Relaxed point defects in Zn2TaN3 (Cmc21)

Each is one defect in a periodic cell, named by the atoms that it adds and removes. Nearby atoms may have rearranged, and its site needn't be the most stable one. Unless it was free, the lattice is the bulk crystal's, which may come from another functional.

One N vacancy (N47Ta16Zn32, net moment 1 μB), relaxed in r2SCANh:
95
Lattice="9.8017 -5.7341 0 -9.8017 -5.7341 0 0 5.7341 -10.727" pbc="T T T"
Zn 3.21 3.812 -10.722
Zn 1.676 -4.742 -10.597
N 0.016 -2.039 -8.778
N -4.905 0.872 -8.808
N 4.908 0.872 -8.804
N 0.009 3.736 -8.801
N -1.503 -4.752 -8.709
N -3.354 -1.909 -8.702
N 3.346 -1.923 -8.694
N 6.478 -1.884 -8.695
N -6.505 -1.842 -8.683
N -1.553 0.957 -8.696
N 1.574 0.962 -8.699
Ta 0.077 -3.946 -8.134
Zn -3.203 -3.8 -8.05
Zn 3.2 -3.836 -8.103
Ta -4.908 -0.979 -8.1
Zn -1.672 -0.963 -8.059
Ta 4.905 -0.986 -8.106
Zn 1.683 -0.95 -8.055
Zn -8.146 -0.752 -8.055
Zn -3.197 1.939 -8.051
Ta 0.011 1.878 -8.108
Zn 3.203 1.967 -8.051
Zn 8.143 -0.942 -8.033
N 0.008 -3.75 -6.168
N 3.327 -3.858 -6.067
N -4.897 -0.875 -6.121
N 4.908 -0.883 -6.13
N 0.006 1.979 -6.129
N -1.553 -6.715 -6.014
N 1.572 -6.727 -6.01
N -3.324 -3.855 -6.025
N -6.448 -3.849 -6.025
N 6.461 -3.849 -6.023
N -1.556 -0.99 -6.023
N 1.57 -0.983 -6.025
Ta 0.008 -7.637 -5.422
Ta -4.889 -4.764 -5.425
Zn -1.668 -4.812 -5.368
Zn 1.681 -4.819 -5.386
Ta 4.895 -4.758 -5.429
Zn -6.583 -1.952 -5.363
Zn -3.203 -1.951 -5.369
Zn 3.214 -1.957 -5.377
Ta 0.011 -1.907 -5.439
Zn 6.596 -1.947 -5.365
Zn -1.684 0.91 -5.379
Zn 1.698 0.916 -5.375
N 4.897 -4.863 -3.451
N 0.014 -1.999 -3.454
N 0.005 -7.731 -3.447
N -4.892 -4.868 -3.445
N -3.33 -7.631 -3.333
N 3.344 -7.639 -3.329
N -8.23 -4.767 -3.348
N -1.548 -4.766 -3.332
N 1.569 -4.766 -3.346
N 8.238 -4.773 -3.348
N -3.337 -1.901 -3.336
N 3.34 -1.899 -3.341
Ta 0.002 -9.59 -2.759
Ta -4.896 -6.721 -2.742
Zn -1.67 -6.672 -2.672
Zn 1.686 -6.671 -2.682
Ta 4.904 -6.718 -2.741
Zn -6.589 -3.808 -2.678
Zn -3.205 -3.803 -2.687
Ta 0.013 -3.846 -2.739
Zn 3.215 -3.798 -2.683
Zn 6.592 -3.804 -2.692
Zn -1.676 -0.94 -2.692
Zn 1.695 -0.917 -2.665
N -0.01 -9.488 -0.793
N -4.891 -6.616 -0.763
N 4.906 -6.609 -0.76
N 0.021 -3.727 -0.759
N -3.328 -3.849 -0.651
N 6.468 -3.847 -0.655
N -1.554 -0.978 -0.653
N -1.533 -6.727 -0.635
N 1.571 -6.721 -0.647
N -6.461 -3.851 -0.643
N 3.345 -3.828 -0.647
N 1.569 -0.914 -0.618
Ta -4.893 -4.763 -0.063
Ta 4.904 -4.755 -0.057
Zn -3.201 -7.678 -0.007
Ta 0.025 -7.656 -0.027
Zn 3.225 -7.677 -0.006
Zn -1.668 -4.819 -0.003
Zn 1.695 -4.815 -0.005
Zn 8.133 -4.803 -0.041
Zn -3.203 -1.943 -0.006
Ta 0.016 -1.876 -0.047
